Relaxed structures from a DFT study of these cases:
- an O vacancy with added 2 H near the interface of amorphous HfO2 on amorphous InGa3Zn2O8
- an O vacancy near the interface of amorphous HfO2 on amorphous InGa3Zn2O8

They can include metastable forms and reference structures, such as a clean host or a free molecule. Learned potentials proposed many of the starting structures, and made any amorphous part.

A periodic cell (Ga30H2Hf40In10O159Zn20, charge +4), relaxed in r2SCAN:
261
Lattice="11 0 0 0 11 0 0 0 25.96" pbc="T T T"
Ga 0.812 4.924 0.127
O 0.577 1.425 0.49
Ga 1.778 9.398 0.55
O 4.361 10.952 0.669
O 4.463 5.739 0.8
Zn 4.81 1.86 0.919
O 10.212 5.874 0.93
O 0.43 8.154 0.862
O 3.392 8.467 0.953
In 9.689 2.438 1.059
O 7.671 9.976 1.302
O 1.764 5.633 1.602
Zn 7.257 0.837 1.727
O 7.134 5.821 1.682
Zn 7.054 7.967 1.73
In 9.761 9.816 1.806
Zn 5.625 4.562 2.029
O 1.019 10.391 1.953
O 3.175 1.983 2.088
Ga 4.515 9.779 2.124
Ga 1.403 1.315 2.184
O 6.168 2.636 2.169
Zn 2.621 3.868 2.166
Ga 0.442 6.838 2.252
O 8.979 7.804 2.298
O 9.336 0.858 2.483
Ga 8.854 5.596 2.454
In 3.428 6.809 2.47
O 0.777 3.15 2.559
O 8.959 3.708 2.582
O 5.27 8.085 2.863
O 5.787 0.06 3.039
O 1.65 7.845 3.244
O 3.952 4.771 3.339
O 3.342 10.199 3.498
Zn 4.098 1.092 3.644
Zn 7.533 2.884 3.584
O 10.507 5.872 3.553
Ga 1.499 9.679 3.692
Ga 0.139 4.16 3.954
O 1.123 0.743 4.062
O 10.289 9.586 4.052
O 8.081 6.045 4.218
In 9.067 7.875 4.436
In 10.044 0.793 4.498
Ga 6.741 10.623 4.524
Ga 5.555 7.793 4.701
O 3.613 6.915 4.771
O 7.148 8.866 4.79
O 8.001 0.961 4.963
O 10.261 2.994 5.095
O 6.625 3.524 5.114
Ga 3.306 5.047 5.08
O 3.617 2.036 5.214
O 1.455 4.896 5.171
Ga 7.27 5.145 5.548
O 1.677 9.41 5.593
O 5.955 6.382 5.791
O 5.85 0.256 6.036
In 1.954 1.036 5.961
Ga 2.843 8.082 5.956
Zn 5.055 2.883 6.124
O 9.979 7.507 6.425
O 4.622 8.63 6.37
O 10.724 0.182 6.506
Zn 0.659 6.081 6.516
Zn 10.964 9.232 6.514
O 3.966 4.516 6.732
Ga 7.464 1.145 6.773
Ga 10.545 3.219 6.878
Ga 4.734 10.324 7.111
O 8.117 5.143 7.227
O 1.089 2.341 7.346
Zn 5.432 7.054 7.447
O 2.026 7.226 7.397
O 3.045 10.973 7.434
O 9.098 2.184 7.57
O 6.326 2.387 7.595
O 10.794 4.841 7.745
Ga 8.909 6.723 7.79
O 8.227 10.675 7.78
Ga 9.908 0.414 8.175
O 7.259 7.603 8.264
Ga 3.574 4.581 8.536
O 0.259 9.684 8.621
In 7.816 3.605 8.659
O 5.707 10.281 8.67
Ga 2.089 10.152 8.807
Ga 7.378 9.385 8.851
Zn 1.815 2.316 9.031
O 4.436 6.301 8.963
O 3.783 2.851 9.107
Zn 5.453 1.63 9.188
Ga 2.573 7.193 9.235
O 9.995 6.851 9.306
O 3.4 8.921 9.278
O 2.047 5.332 9.514
H 10.06 2.814 9.647
Ga 10.948 5.238 9.632
O 1.989 0.516 9.996
O 9.879 0.9 10
O 9.706 3.67 9.956
O 7.148 2.155 10.107
Ga 10.608 8.555 10.055
O 8.826 9.227 10.149
O 7.118 4.896 10.164
In 6.178 6.655 10.248
Ga 4.736 9.839 10.373
O 1.282 7.759 10.526
O 6.348 8.743 10.558
O 4.816 0.637 10.707
O 1.366 2.918 10.805
Ga 8.298 1.053 11.007
Zn 0.47 0.354 11.12
In 3.308 1.901 11.266
O 0.132 5.172 11.53
Zn 7.194 3.59 11.623
O 3.714 3.998 11.605
Ga 1.957 4.615 11.605
Ga 7.838 9.084 11.726
O 0.039 9.521 11.83
O 4.062 9.207 12.023
In 10.367 3.14 12.14
O 5.158 6.709 12.071
H 4.293 8.257 12.091
O 7.578 10.825 12.221
O 8.401 2.234 12.449
Ga 1.207 7.995 12.436
Ga 4.717 5.037 12.652
O 0.04 1.244 12.788
O 2.213 6.275 12.816
O 2.938 0.858 13.005
O 7.929 7.799 12.966
O 6.268 4.193 13.117
O 1.383 3.655 13.334
O 10.722 7.356 13.392
Zn 10.448 10.391 13.479
Zn 6.221 7.463 13.592
Zn 3.517 10.094 13.646
O 9.774 4.216 13.842
Hf 0.321 5.502 13.881
O 2.143 8.591 14.015
Hf 7.401 0.898 14.161
Hf 1.618 1.814 14.161
O 4.293 5.243 14.471
Zn 9.168 7.532 14.574
O 8.961 10.744 14.671
O 5.721 2.053 14.783
Hf 3.193 6.948 14.757
O 5.002 7.978 14.872
O 0.618 10.857 15.023
Hf 5.744 4.029 15.168
O 6.171 10.632 15.235
O 8.465 2.195 15.353
O 1.684 5.684 15.383
O 3.046 2.402 15.519
O 3.358 10.507 15.519
O 7.322 5.135 15.646
O 10.108 5.978 15.61
O 0.408 2.241 15.748
Hf 9.141 4.15 15.855
O 8.017 8.072 15.991
Hf 9.961 0.898 16.109
Hf 4.583 0.969 16.167
Hf 1.574 9.488 16.197
Hf 6.19 8.927 16.477
O 2.76 7.736 16.597
O 0.019 8.122 16.672
O 5.391 4.018 17.125
O 10.955 4.151 17.071
Hf 0.696 6.215 17.121
Hf 1.832 3.021 17.169
O 5.521 7.226 17.529
O 10.162 10.41 17.462
O 5.955 1.24 17.616
O 8.435 4.284 17.748
Hf 9.159 8.527 17.72
O 3.498 1.892 17.901
O 9.524 1.854 17.872
Hf 6.84 5.625 17.883
O 7.501 9.711 17.905
O 4.933 9.775 17.902
O 2.139 10.164 17.896
O 2.187 4.857 18.021
Hf 3.705 8.1 18.469
O 1.046 1.833 18.566
O 8.258 6.888 18.627
Hf 5.259 2.854 18.853
Hf 10.069 3.667 18.936
O 10.756 5.792 18.923
O 1.672 7.533 18.969
Hf 6.411 10.985 19.238
Hf 10.069 0.435 19.252
Hf 2.669 0.542 19.348
O 6.126 4.752 19.518
O 10.145 8.482 19.515
O 3.865 6.469 19.668
O 6.915 2.108 19.805
Hf 1.786 5.643 19.947
O 4.624 0.972 20.007
O 3.258 9.446 20.085
O 8.354 10.832 20.106
O 0.771 10.815 20.181
O 8.873 4.569 20.294
O 9.883 2.097 20.444
O 4.149 3.481 20.449
O 0.732 3.932 20.356
Hf 9.462 6.548 20.465
Hf 0.969 8.804 20.508
O 6.113 9.779 20.913
O 2.348 1.621 21.156
Hf 4.729 5.357 21.224
Hf 7.566 3.325 21.271
O 0.404 6.832 21.271
O 8.026 7.715 21.306
Hf 0.551 2.31 21.562
O 2.659 5.657 21.764
Hf 8.067 9.665 21.797
Hf 4.355 9.083 21.884
O 10.235 9.49 21.922
Hf 4.19 2.046 22.025
O 6.616 4.947 22.044
O 5.262 7.219 22.037
O 2.267 8.492 22.148
O 6.205 2.195 22.498
O 9.129 5.787 22.512
O 4.22 10.999 22.543
O 8.708 2.834 22.881
O 4.202 4.003 22.913
Hf 7.209 6.733 22.962
Hf 1.617 6.824 23.089
O 0.525 3.491 23.168
O 0.4 0.97 23.27
O 7.109 8.775 23.454
O 8.624 10.805 23.475
Hf 10.609 10.188 23.723
Hf 9.674 4.37 23.818
O 0.338 8.269 24.001
O 4.206 8.943 24.042
O 3.171 1.77 24.06
Hf 7.108 2.235 24.379
O 3.046 6.356 24.449
O 0.261 5.84 24.487
O 5.727 5.979 24.496
Hf 3.927 10.895 24.573
O 6.061 0.367 24.678
Hf 1.267 2.17 24.721
Hf 4.117 4.492 24.792
O 8.377 6.742 24.767
O 8.042 3.979 25.005
O 1.91 10.425 25.015
Hf 7.453 9.973 25.131
O 5.441 3.05 25.406
Hf 10.137 7.408 25.382
Hf 4.576 7.479 25.373
O 10.657 3.528 25.527
O 9.557 9.466 25.481
O 2.324 3.824 25.612
Zn 7.186 5.504 25.771
O 8.174 1.338 25.91
O 6.226 8.419 25.955

A periodic cell (Ga30H2Hf40In10O159Zn20, charge +2), relaxed in r2SCAN:
261
Lattice="11 0 0 0 11 0 0 0 25.96" pbc="T T T"
O 6.271 8.408 0.014
Ga 0.866 4.846 0.194
O 0.623 1.322 0.38
Ga 1.807 9.366 0.554
O 4.516 5.736 0.74
O 4.262 10.983 0.662
O 0.473 8.113 0.865
O 3.435 8.451 0.914
Zn 4.772 1.878 0.976
O 10.282 5.842 0.952
In 9.744 2.425 1.088
O 7.718 9.949 1.322
Zn 7.296 0.842 1.705
O 1.829 5.51 1.682
O 7.176 5.849 1.715
Zn 7.076 7.962 1.775
In 9.806 9.791 1.817
O 1.074 10.379 1.961
Ga 1.416 1.286 2.123
O 6.222 2.615 2.139
Zn 5.696 4.566 2.06
Ga 4.487 9.759 2.087
O 3.165 2.017 2.177
Ga 0.518 6.783 2.276
O 9.017 7.764 2.343
O 0.601 3.022 2.378
O 9.345 0.849 2.47
Ga 8.905 5.626 2.514
In 3.474 6.746 2.461
O 8.938 3.733 2.556
Zn 2.615 3.827 2.691
O 5.782 0.041 2.946
O 5.226 8.062 2.861
O 1.732 7.855 3.158
O 4.229 4.857 3.377
O 3.373 10.163 3.512
Zn 7.555 2.901 3.582
O 10.604 5.804 3.567
Zn 4.089 1.016 3.684
Ga 1.534 9.657 3.742
Ga 0.135 4.058 3.864
O 10.314 9.628 3.986
O 1.178 0.754 4.089
O 8.198 6.034 4.297
Ga 6.754 10.602 4.414
In 10.085 0.774 4.492
In 9.07 7.938 4.487
O 1.872 4.197 4.593
Ga 5.452 7.844 4.705
O 7.1 8.85 4.708
O 8.022 0.908 4.942
O 3.461 6.839 4.867
O 10.219 2.945 5.024
O 6.678 3.518 5.131
O 3.732 2.003 5.242
Ga 3.441 4.997 5.157
Ga 7.245 5.176 5.55
O 1.619 9.273 5.599
O 5.894 6.39 5.706
O 5.824 0.195 5.907
In 1.923 1.354 5.968
Zn 5.085 2.95 6.146
Ga 2.736 7.958 6.099
O 4.551 8.64 6.332
O 9.719 7.911 6.469
O 10.795 0.31 6.583
Ga 7.353 1.067 6.697
Zn 0.014 9.315 6.663
Ga 10.443 3.41 6.773
O 4.076 4.534 6.864
Ga 4.641 10.367 7.002
O 10.568 5.166 7.232
O 2.979 0.054 7.348
O 1.062 2.698 7.296
O 7.954 5.181 7.292
Zn 5.6 7.139 7.402
O 6.297 2.298 7.556
O 9.125 2.339 7.619
Ga 9.187 6.569 7.59
O 2.088 7.351 7.714
O 8.227 10.752 7.777
Ga 9.851 0.655 8.141
Zn 0.998 5.783 8.237
O 7.377 7.631 8.199
O 5.647 10.396 8.544
Ga 7.253 9.411 8.648
In 7.684 3.574 8.651
O 0.434 9.683 8.658
Ga 4.207 4.644 8.803
Ga 2.179 10.34 8.849
Zn 1.739 2.667 9.013
O 4.63 6.623 8.964
Zn 5.384 1.553 9.137
O 3.743 2.85 9.157
O 10.186 6.824 9.243
Ga 2.928 7.353 9.429
O 6.016 4.542 9.618
O 2.399 5.421 9.581
O 3.436 9.176 9.556
O 1.891 0.782 9.92
O 9.771 0.646 10.041
Ga 10.901 8.469 9.958
O 7.117 2.028 10.061
O 9.07 9.212 10.132
H 9.39 10.187 10.142
In 6.558 6.55 10.175
O 6.489 8.889 10.397
O 8.862 4.057 10.467
O 1.458 7.735 10.649
Ga 4.838 9.909 10.597
O 1.08 3.165 10.744
Ga 9.316 5.876 10.73
O 4.801 0.722 10.758
Ga 8.235 1.049 11.072
Zn 0.528 0.409 11.165
In 3.265 2.009 11.203
Ga 1.787 4.83 11.389
Zn 7.119 3.503 11.488
Ga 7.882 9.021 11.62
O 3.492 4.037 11.702
O 10.874 5.378 11.696
O 5.21 6.653 11.807
O 0.132 9.56 11.854
In 10.235 3.197 12.06
O 7.724 10.703 12.246
O 4.628 9.441 12.355
Ga 4.708 5.069 12.511
Ga 1.178 8.033 12.523
O 8.241 2.148 12.555
O 10.893 1.29 12.761
O 2.098 6.29 12.842
H 7.839 7.005 12.841
O 2.701 0.891 12.868
O 6.229 4.16 12.973
O 7.662 7.929 13.084
Zn 5.57 8.006 13.157
O 1.214 3.689 13.327
O 10.631 7.435 13.47
Zn 10.391 10.425 13.453
Zn 3.484 10.237 13.593
O 9.655 4.226 13.843
Hf 0.247 5.49 13.892
O 2.172 8.622 14.036
Hf 1.498 1.897 14.116
Hf 7.384 0.876 14.16
O 4.311 5.266 14.364
O 5.685 2.052 14.736
Hf 3.17 6.909 14.748
O 8.927 10.69 14.708
Zn 9.444 7.692 14.94
O 4.949 7.936 14.945
O 0.564 10.866 15.036
Hf 5.764 4.054 15.058
O 6.127 10.623 15.261
O 8.411 2.132 15.392
O 1.667 5.653 15.39
O 2.945 2.385 15.492
O 3.319 10.562 15.494
O 7.354 5.07 15.62
O 0.273 2.283 15.714
O 10.124 5.915 15.675
Hf 9.164 4.065 15.867
Hf 9.92 0.855 16.124
Hf 4.575 0.994 16.146
O 8.004 8.045 16.076
Hf 1.6 9.499 16.142
Hf 6.15 8.888 16.446
O 2.693 7.696 16.604
O 10.948 8.133 16.606
O 5.386 3.966 17.029
O 10.974 4.136 17.12
Hf 0.711 6.223 17.131
Hf 1.8 3.011 17.156
O 5.49 7.197 17.536
O 10.106 10.395 17.508
O 5.942 1.217 17.614
O 8.435 4.277 17.747
Hf 6.837 5.613 17.824
Hf 9.096 8.536 17.811
O 3.488 1.899 17.889
O 9.508 1.854 17.888
O 4.897 9.739 17.883
O 7.446 9.69 17.947
O 2.128 10.139 17.872
O 2.2 4.842 18.023
O 1.029 1.778 18.535
Hf 3.682 8.086 18.453
O 8.229 6.861 18.66
Hf 5.262 2.854 18.813
Hf 10.052 3.661 18.943
O 10.746 5.785 18.928
O 1.644 7.519 18.962
Hf 10.081 0.443 19.264
Hf 2.67 0.517 19.33
Hf 6.408 10.98 19.255
O 6.071 4.766 19.436
O 10.143 8.451 19.552
O 3.839 6.476 19.689
O 6.91 2.1 19.799
Hf 1.784 5.628 19.947
O 4.621 0.945 19.989
O 3.244 9.43 20.079
O 8.371 10.819 20.121
O 0.78 10.795 20.179
O 0.736 3.906 20.323
O 8.846 4.546 20.29
O 4.178 3.453 20.442
O 9.862 2.097 20.472
Hf 9.464 6.512 20.474
Hf 0.972 8.784 20.533
O 6.137 9.767 20.938
O 2.356 1.621 21.126
Hf 4.741 5.332 21.205
Hf 7.597 3.263 21.3
O 0.415 6.798 21.275
O 8.047 7.699 21.312
Hf 0.555 2.3 21.556
O 2.661 5.598 21.761
Hf 8.104 9.642 21.817
Hf 4.367 9.053 21.874
O 10.278 9.471 21.936
Hf 4.2 2.023 22.018
O 6.639 4.912 21.996
O 5.293 7.191 22.024
O 2.286 8.444 22.15
O 6.22 2.145 22.506
O 9.146 5.747 22.492
O 4.218 10.971 22.519
O 8.702 2.821 22.935
O 4.243 3.982 22.911
Hf 7.236 6.692 22.96
O 0.482 3.49 23.137
Hf 1.631 6.768 23.097
O 0.429 0.943 23.233
O 7.19 8.721 23.488
O 8.671 10.772 23.488
Hf 10.668 10.156 23.75
Hf 9.657 4.382 23.876
O 3.168 1.724 24.018
O 0.339 8.208 23.981
O 4.271 8.926 24.014
Hf 7.103 2.204 24.41
O 3.097 6.36 24.421
O 0.31 5.794 24.521
O 5.791 5.97 24.471
Hf 3.92 10.865 24.558
O 6.066 0.318 24.697
Hf 1.27 2.18 24.675
Hf 4.139 4.483 24.801
O 8.46 6.611 24.753
O 1.913 10.3 24.951
O 8.027 3.94 25.055
Hf 7.497 9.961 25.152
O 5.425 3.006 25.409
Hf 10.186 7.36 25.4
Hf 4.63 7.462 25.359
O 10.672 3.496 25.528
O 2.33 3.819 25.488
O 9.598 9.421 25.494
Zn 7.2 5.488 25.813
O 8.209 1.285 25.887

A periodic cell (Ga30H2Hf40In10O159Zn20, charge +2), relaxed in r2SCAN:
261
Lattice="11 0 0 0 11 0 0 0 25.96" pbc="T T T"
O 6.266 8.408 0.014
Ga 0.861 4.849 0.192
O 0.621 1.33 0.381
Ga 1.804 9.369 0.554
O 4.51 5.738 0.741
O 4.265 10.985 0.665
O 0.468 8.119 0.868
O 3.432 8.452 0.918
Zn 4.769 1.882 0.972
O 10.279 5.846 0.954
In 9.742 2.429 1.087
O 7.713 9.953 1.32
Zn 7.292 0.844 1.705
O 1.825 5.514 1.684
O 7.173 5.85 1.71
Zn 7.07 7.963 1.774
In 9.801 9.793 1.815
O 1.07 10.384 1.96
Ga 1.414 1.292 2.121
O 6.215 2.617 2.14
Zn 5.689 4.569 2.051
Ga 4.486 9.761 2.091
O 3.163 2.022 2.178
Ga 0.513 6.786 2.277
O 9.008 7.765 2.346
O 0.6 3.027 2.383
O 9.342 0.851 2.469
Ga 8.898 5.627 2.514
In 3.471 6.748 2.462
O 8.931 3.734 2.557
Zn 2.613 3.832 2.695
O 5.225 8.062 2.868
O 5.78 0.042 2.955
O 1.726 7.856 3.168
O 4.23 4.855 3.382
O 3.369 10.168 3.513
Zn 7.541 2.914 3.583
O 10.595 5.808 3.57
Zn 4.089 1.022 3.684
Ga 1.528 9.664 3.738
Ga 0.134 4.063 3.869
O 10.311 9.628 3.987
O 1.174 0.757 4.09
O 8.183 6.032 4.3
Ga 6.748 10.597 4.424
In 10.079 0.776 4.488
In 9.066 7.935 4.487
O 1.871 4.211 4.599
Ga 5.456 7.833 4.714
O 7.097 8.845 4.718
O 3.473 6.84 4.86
O 8.019 0.9 4.95
O 10.218 2.944 5.023
O 3.728 2.011 5.242
O 6.68 3.511 5.15
Ga 3.448 4.995 5.164
Ga 7.24 5.175 5.562
O 1.62 9.29 5.601
O 5.888 6.386 5.732
O 5.821 0.186 5.924
In 1.925 1.343 5.969
Ga 2.735 7.966 6.076
Zn 5.081 2.944 6.164
O 4.548 8.632 6.348
O 9.726 7.903 6.465
O 10.793 0.311 6.586
Ga 7.351 1.066 6.703
Zn 0.009 9.316 6.658
Ga 10.438 3.399 6.774
O 4.072 4.534 6.886
Ga 4.651 10.354 7.027
O 10.554 5.156 7.23
O 1.064 2.694 7.295
O 7.945 5.182 7.307
O 2.99 0.057 7.36
Zn 5.586 7.135 7.43
O 6.287 2.284 7.572
O 9.114 2.337 7.619
Ga 9.184 6.57 7.593
O 2.08 7.327 7.678
O 8.224 10.752 7.786
Ga 9.844 0.655 8.141
Zn 1.007 5.748 8.202
O 7.38 7.639 8.19
O 5.655 10.383 8.576
In 7.67 3.568 8.656
Ga 7.277 9.406 8.685
O 0.434 9.678 8.657
Ga 4.212 4.63 8.83
Ga 2.178 10.333 8.848
Zn 1.752 2.648 9.009
O 4.637 6.633 9.021
Zn 5.387 1.511 9.167
O 3.759 2.817 9.175
O 10.183 6.828 9.244
Ga 2.901 7.345 9.38
O 3.438 9.162 9.537
O 6.011 4.554 9.64
O 2.395 5.399 9.557
O 1.896 0.765 9.932
O 9.759 0.658 10.041
Ga 10.896 8.47 9.963
O 7.089 2.042 10.075
O 9.056 9.222 10.131
H 9.377 10.194 10.141
In 6.661 6.548 10.169
O 6.506 8.854 10.43
O 8.867 4.035 10.468
O 1.465 7.725 10.632
Ga 4.851 9.859 10.6
O 1.063 3.146 10.728
Ga 9.318 5.855 10.714
O 4.814 0.661 10.816
Ga 8.22 1.065 11.072
Zn 0.503 0.405 11.152
In 3.269 1.967 11.208
Ga 1.761 4.806 11.371
Zn 7.112 3.531 11.497
O 3.479 4.019 11.662
O 10.875 5.376 11.685
Ga 7.922 9.013 11.678
H 4.495 7.389 11.771
O 0.13 9.546 11.836
O 5.149 6.665 11.874
In 10.237 3.186 12.068
O 7.67 10.734 12.227
O 4.531 9.177 12.312
Ga 1.179 8.012 12.512
O 8.241 2.174 12.553
Ga 4.608 5.028 12.583
O 10.902 1.276 12.762
O 2.152 6.284 12.814
O 2.739 0.856 12.887
O 6.196 4.229 12.949
O 7.739 7.921 13.074
O 1.227 3.685 13.307
Zn 5.88 8.194 13.368
O 10.65 7.423 13.458
Zn 10.419 10.383 13.47
Zn 3.491 10.166 13.576
O 9.676 4.228 13.84
Hf 0.254 5.508 13.889
O 2.158 8.611 14.041
Hf 1.508 1.884 14.102
Hf 7.402 0.882 14.15
O 4.298 5.257 14.414
Zn 9.014 7.464 14.57
O 5.703 2.067 14.717
O 8.946 10.709 14.693
Hf 3.186 6.937 14.77
O 4.96 7.95 14.979
O 0.591 10.875 15.024
Hf 5.795 4.062 15.067
O 6.135 10.608 15.224
O 8.423 2.152 15.383
O 1.67 5.671 15.381
O 2.959 2.388 15.472
O 3.35 10.544 15.483
O 7.372 5.1 15.609
O 10.093 5.959 15.639
O 0.297 2.287 15.703
Hf 9.18 4.084 15.862
Hf 9.935 0.868 16.112
Hf 4.567 1.01 16.114
O 7.98 8.015 16.063
Hf 1.583 9.496 16.161
Hf 6.17 8.908 16.495
O 2.721 7.707 16.614
O 0.019 8.134 16.679
O 5.402 3.972 17.021
Hf 1.809 3.023 17.142
O 10.967 4.149 17.096
Hf 0.702 6.233 17.114
O 10.158 10.399 17.478
O 5.932 1.211 17.592
O 5.5 7.205 17.552
O 8.436 4.272 17.739
Hf 9.157 8.517 17.729
Hf 6.854 5.628 17.829
O 9.511 1.845 17.88
O 3.494 1.91 17.87
O 7.51 9.72 17.914
O 2.164 10.155 17.867
O 2.198 4.846 18.016
O 4.942 9.732 17.956
O 1.04 1.805 18.524
Hf 3.69 8.088 18.472
O 8.255 6.871 18.635
Hf 5.268 2.855 18.803
Hf 10.059 3.658 18.935
O 10.754 5.787 18.919
O 1.657 7.528 18.977
Hf 6.407 10.971 19.241
Hf 10.063 0.423 19.254
Hf 2.671 0.533 19.322
O 6.081 4.77 19.432
O 10.14 8.471 19.529
O 3.843 6.469 19.684
O 6.912 2.103 19.783
Hf 1.781 5.632 19.939
O 4.622 0.955 19.981
O 3.238 9.439 20.09
O 8.359 10.828 20.128
O 0.776 10.807 20.164
O 0.732 3.91 20.324
O 8.853 4.549 20.281
O 4.183 3.457 20.433
O 9.867 2.09 20.453
Hf 9.464 6.525 20.457
Hf 0.968 8.793 20.527
O 6.131 9.769 20.932
O 2.355 1.627 21.125
Hf 4.739 5.333 21.204
Hf 7.595 3.27 21.286
O 0.409 6.808 21.268
O 8.042 7.701 21.303
Hf 0.55 2.297 21.548
O 2.656 5.603 21.756
Hf 8.096 9.643 21.812
Hf 4.363 9.059 21.876
O 10.272 9.478 21.93
Hf 4.2 2.026 22.011
O 6.637 4.915 21.992
O 5.288 7.195 22.02
O 2.281 8.449 22.153
O 6.22 2.15 22.497
O 9.143 5.752 22.486
O 4.218 10.978 22.519
O 8.704 2.823 22.919
O 4.239 3.984 22.906
Hf 7.235 6.694 22.954
O 0.48 3.49 23.132
Hf 1.627 6.773 23.091
O 0.427 0.943 23.23
O 7.182 8.724 23.484
O 8.665 10.774 23.487
Hf 10.66 10.159 23.745
Hf 9.658 4.383 23.862
O 3.166 1.729 24.019
O 0.333 8.213 23.979
O 4.268 8.932 24.016
Hf 7.103 2.207 24.401
O 3.093 6.363 24.417
O 0.306 5.798 24.519
O 5.786 5.973 24.47
Hf 3.919 10.871 24.559
O 6.065 0.322 24.695
Hf 1.266 2.184 24.672
Hf 4.136 4.485 24.796
O 8.455 6.623 24.751
O 8.023 3.947 25.037
O 1.913 10.305 24.954
Hf 7.492 9.961 25.149
O 5.424 3.009 25.405
Hf 10.183 7.363 25.398
Hf 4.624 7.464 25.357
O 10.666 3.501 25.525
O 2.326 3.824 25.487
O 9.593 9.425 25.494
Zn 7.2 5.492 25.806
O 8.205 1.296 25.888
